Relaxed crystal structures

P3N5 (C2/c), relaxed in PBE:
{"group": "C2/c", "cell": {"a": 8.202, "b": 5.906, "c": 9.261, "beta": 115.62}, "sites": [["P", "4e", 0, 0.4827, 0.25], ["P", "8f", 0.1338, 0.2041, 0.0551], ["N", "4a", 0, 0, 0], ["N", "8f", 0.1314, 0.3617, 0.1912], ["N", "8f", 0.1451, 0.3552, 0.9]]}

Be5P4N10 (Cm), relaxed in PBE:
{"group": "Cm", "cell": {"a": 4.99, "b": 14.038, "c": 4.611, "beta": 90.4}, "sites": [["Be", "2a", 0.333, 0, 0.495], ["Be", "4b", -0.0004, 0.2018, 0.0008], ["Be", "4b", 0.3254, 0.2031, 0.5038], ["P", "4b", 0.5001, 0.1023, -0.0158], ["P", "4b", 0.8387, 0.1019, 0.5004], ["N", "2a", 0.9919, 0, 0.4196], ["N", "2a", 0.3757, 0, 0.8691], ["N", "4b", 0.5186, 0.0995, 0.3556], ["N", "4b", 0.8032, 0.1132, 0.8534], ["N", "4b", 0.9958, 0.1944, 0.3786], ["N", "4b", 0.3261, 0.193, 0.8814]]}

Be5P4N10 (P-4), relaxed in PBE:
{"group": "P-4", "cell": {"a": 6.232, "c": 4.075}, "sites": [["Be", "1d", 0.5, 0.5, 0.5], ["Be", "4h", 0.3957, 0.2037, 0.001], ["P", "4h", 0.2984, 0.8973, 0.4846], ["N", "4h", 0.2065, 0.1085, 0.2812], ["N", "4h", 0.6026, 0.2877, 0.2451], ["N", "2g", 0, 0.5, 0.2644]]}

Be2PN3 (Imm2), no spin, relaxed in PBE:
{"group": "Imm2", "cell": {"a": 2.796, "b": 8.466, "c": 4.003}, "sites": [["P", "2a", 0, 0, 0], ["Be", "4d", 0, 0.3283, 0.0301], ["N", "2b", 0, 0.5, 0.754], ["N", "4d", 0, 0.161, 0.78]]}

BP3N6 (P-1), relaxed in PBE:
{"group": "P-1", "cell": {"a": 5.079, "b": 4.654, "c": 9.049, "alpha": 103.57, "beta": 74.3, "gamma": 89.71}, "sites": [["B", "2i", 0.2168, 0.2022, 0.247], ["P", "2i", 0.5381, 0.6869, 0.2365], ["P", "2i", 0.9539, 0.7846, 0.4056], ["P", "2i", 0.7825, 0.1398, 0.0738], ["N", "2i", 0.2236, 0.5554, 0.2877], ["N", "2i", 0.0807, 0.0706, 0.1119], ["N", "2i", 0.5113, 0.0219, 0.1916], ["N", "2i", 0.0556, 0.1252, 0.3999], ["N", "2i", 0.6681, 0.7039, 0.3807], ["N", "2i", 0.7052, 0.4667, 0.075]]}

BP3N6 (Cc), no spin, relaxed in PBE:
{"group": "Cc", "cell": {"a": 6.681, "b": 17.314, "c": 4.601, "beta": 133.25}, "sites": [["B", "4a", 0.973, 0.1226, 0.631], ["P", "4a", 0.2988, 0.127, 0.4484], ["P", "4a", 0.7922, 0.0423, 0.9506], ["P", "4a", 0.447, 0.2119, 0.1194], ["N", "4a", -0.0083, 0.1075, -0.0114], ["N", "4a", 0.7887, 0.2023, 0.3683], ["N", "4a", 0.2562, 0.1436, 0.7672], ["N", "4a", 0.8756, 0.0454, 0.3868], ["N", "4a", 0.4801, 0.0523, 0.5717], ["N", "4a", 0.4054, 0.2045, 0.4171]]}

P3N5 (C2/c), relaxed in PBE:
{"group": "C2/c", "cell": {"a": 9.01, "b": 4.593, "c": 6.569, "beta": 112.2}, "sites": [["P", "4a", 0, 0, 0], ["P", "8f", 0.1306, 0.5131, 0.7158], ["N", "8f", 0.0794, 0.6623, 0.9447], ["N", "8f", 0.1892, 0.1494, 0.1567], ["N", "4e", 0, 0.7924, 0.25]]}
